Relaxed structures: P63/mmc Ti2AlN(0001) on P-6m2 InSe(0001)

7 cells of Ti2AlN(0001) on 4 of InSe(0001), with [1-540] along [11-20]; the film is strained by +2.3% and +2.3% in the plane and −1.1% along its normal. The learned potential PET-MAD placed the film on the substrate, for up to three pairs of terminations. DFT then relaxed up to 6 Å on each side of the interface, with the rest of the substrate held and the rest of the film rigid, and the same atoms of each slab alone.

The interface (14 Al, 32 In, 14 N, 32 Se and 28 Ti atoms), relaxed in r2SCAN+rVV10:
120
Lattice="8.0519 0 0 -4.026 6.9732 0 0 0 57.6" pbc="T T F"
Se 0.005 0.007 7.161
Se 4.031 0.007 7.161
Se -2.008 3.493 7.161
Se 2.018 3.493 7.161
In 0.005 2.331 8.433
In 4.031 2.331 8.433
In -2.008 5.817 8.433
In 2.018 5.817 8.433
In 0 2.324 11.222
In 4.026 2.324 11.222
In -2.013 5.811 11.222
In 2.013 5.811 11.222
Se 0 0 12.49
Se 4.026 0 12.49
Se -2.013 3.487 12.49
Se 2.013 3.487 12.49
Se 2.013 1.162 15.612
Se 6.039 1.162 15.612
Se 0 4.649 15.612
Se 4.026 4.649 15.612
In 0 0 16.88
In 4.026 0 16.88
In -2.013 3.487 16.88
In 2.013 3.487 16.88
In 0 0 19.668
In 4.026 0 19.668
In -2.013 3.487 19.668
In 2.013 3.487 19.668
Se 2.013 1.162 20.936
Se 6.039 1.162 20.936
Se 0 4.649 20.936
Se 4.026 4.649 20.936
Se 0 0 24.057
Se 4.026 0 24.057
Se -2.013 3.487 24.057
Se 2.013 3.487 24.057
In 0 2.324 25.325
In 4.026 2.324 25.325
In -2.013 5.811 25.325
In 2.013 5.811 25.325
In 0 2.324 28.113
In 4.026 2.324 28.113
In -2.013 5.811 28.113
In 2.013 5.811 28.113
Se 0 0 29.381
Se 4.026 0 29.381
Se -2.013 3.487 29.381
Se 2.013 3.487 29.381
Se 2.013 1.162 32.502
Se 6.039 1.162 32.502
Se 0 4.649 32.502
Se 4.026 4.649 32.502
In -2.03 3.518 33.835
In 0.059 6.875 33.782
In -4.003 6.97 33.777
In 1.937 3.597 33.856
In 3.73 2.138 35.41
In 1.09 5.606 36.538
In -1.642 4.389 36.685
In 3.954 6.801 36.718
Se 2.789 0.475 37.509
Se 5.761 1.558 37.478
Se 0.603 2.663 37.459
Se 3.546 3.863 37.534
Ti 4.562 0.3 39.31
Ti -0.58 1.32 39.326
Ti 2.305 2.337 39.284
Ti 5.186 3.3 39.339
Ti -0.024 4.292 39.301
Ti 2.857 5.344 39.353
Ti -2.343 6.279 39.361
N 4.025 1.97 40.446
N 1.703 3.99 40.443
N 1.148 0.976 40.452
N -1.143 2.968 40.462
N 4.572 4.965 40.473
N -0.607 5.95 40.452
N 2.275 6.97 40.464
Ti 2.864 0.646 41.587
Ti 5.745 1.639 41.593
Ti 0.577 2.64 41.578
Ti 3.427 3.631 41.581
Ti -1.749 4.62 41.597
Ti 1.115 5.633 41.586
Ti 4.005 6.634 41.607
Al 4.588 0.311 43.805
Al -0.589 1.307 43.805
Al 2.287 2.304 43.805
Al 5.163 3.3 43.805
Al -0.013 4.296 43.805
Al 2.862 5.292 43.805
Al -2.314 6.288 43.805
Ti 2.861 0.641 45.993
Ti 5.736 1.637 45.993
Ti 0.56 2.634 45.993
Ti 3.436 3.63 45.993
Ti -1.74 4.626 45.993
Ti 1.135 5.622 45.993
Ti 4.011 6.618 45.993
N 1.136 0.973 47.122
N 4.011 1.969 47.122
N -1.165 2.966 47.122
N 1.711 3.962 47.122
N 4.587 4.958 47.122
N -0.59 5.954 47.122
N 2.286 6.95 47.122
Ti 4.588 0.306 48.273
Ti -0.588 1.303 48.273
Ti 2.287 2.299 48.273
Ti 5.163 3.295 48.273
Ti -0.013 4.291 48.273
Ti 2.862 5.287 48.273
Ti -2.314 6.283 48.273
Al 2.869 0.636 50.482
Al 5.745 1.632 50.482
Al 0.568 2.628 50.482
Al 3.444 3.624 50.482
Al -1.732 4.62 50.482
Al 1.143 5.617 50.482
Al 4.019 6.613 50.482

The strained slab of P63/mmc Ti2AlN(0001) alone (14 Al, 14 N and 28 Ti atoms), relaxed in r2SCAN+rVV10:
56
Lattice="8.0519 0 0 -4.026 6.9732 0 0 0 25.6" pbc="T T F"
Ti 4.574 0.314 7.216
Ti -0.602 1.31 7.216
Ti 2.273 2.306 7.216
Ti 5.149 3.302 7.216
Ti -0.027 4.298 7.216
Ti 2.849 5.295 7.216
Ti -2.328 6.291 7.216
N 1.134 0.974 8.314
N 4.009 1.971 8.314
N -1.167 2.967 8.314
N 1.709 3.963 8.314
N 4.585 4.959 8.314
N -0.592 5.955 8.314
N 2.284 6.951 8.314
Ti 2.865 0.643 9.46
Ti 5.741 1.639 9.461
Ti 0.565 2.635 9.46
Ti 3.44 3.631 9.46
Ti -1.736 4.627 9.46
Ti 1.14 5.623 9.46
Ti 4.016 6.62 9.46
Al 4.588 0.304 11.683
Al -0.588 1.3 11.683
Al 2.287 2.296 11.683
Al 5.163 3.292 11.683
Al -0.013 4.288 11.683
Al 2.862 5.285 11.683
Al -2.314 6.281 11.683
Ti 2.861 0.634 13.87
Ti 5.737 1.63 13.87
Ti 0.561 2.626 13.87
Ti 3.436 3.622 13.87
Ti -1.74 4.618 13.87
Ti 1.136 5.614 13.87
Ti 4.011 6.611 13.87
N 1.136 0.966 14.999
N 4.012 1.962 14.999
N -1.164 2.958 14.999
N 1.711 3.954 14.999
N 4.587 4.95 14.999
N -0.589 5.946 14.999
N 2.286 6.943 14.999
Ti 4.588 0.299 16.15
Ti -0.588 1.295 16.15
Ti 2.288 2.291 16.15
Ti 5.163 3.287 16.15
Ti -0.013 4.284 16.15
Ti 2.863 5.28 16.15
Ti -2.313 6.276 16.15
Al 2.869 0.628 18.36
Al 5.745 1.624 18.36
Al 0.569 2.62 18.36
Al 3.444 3.617 18.36
Al -1.732 4.613 18.36
Al 1.144 5.609 18.36
Al 4.019 6.605 18.36
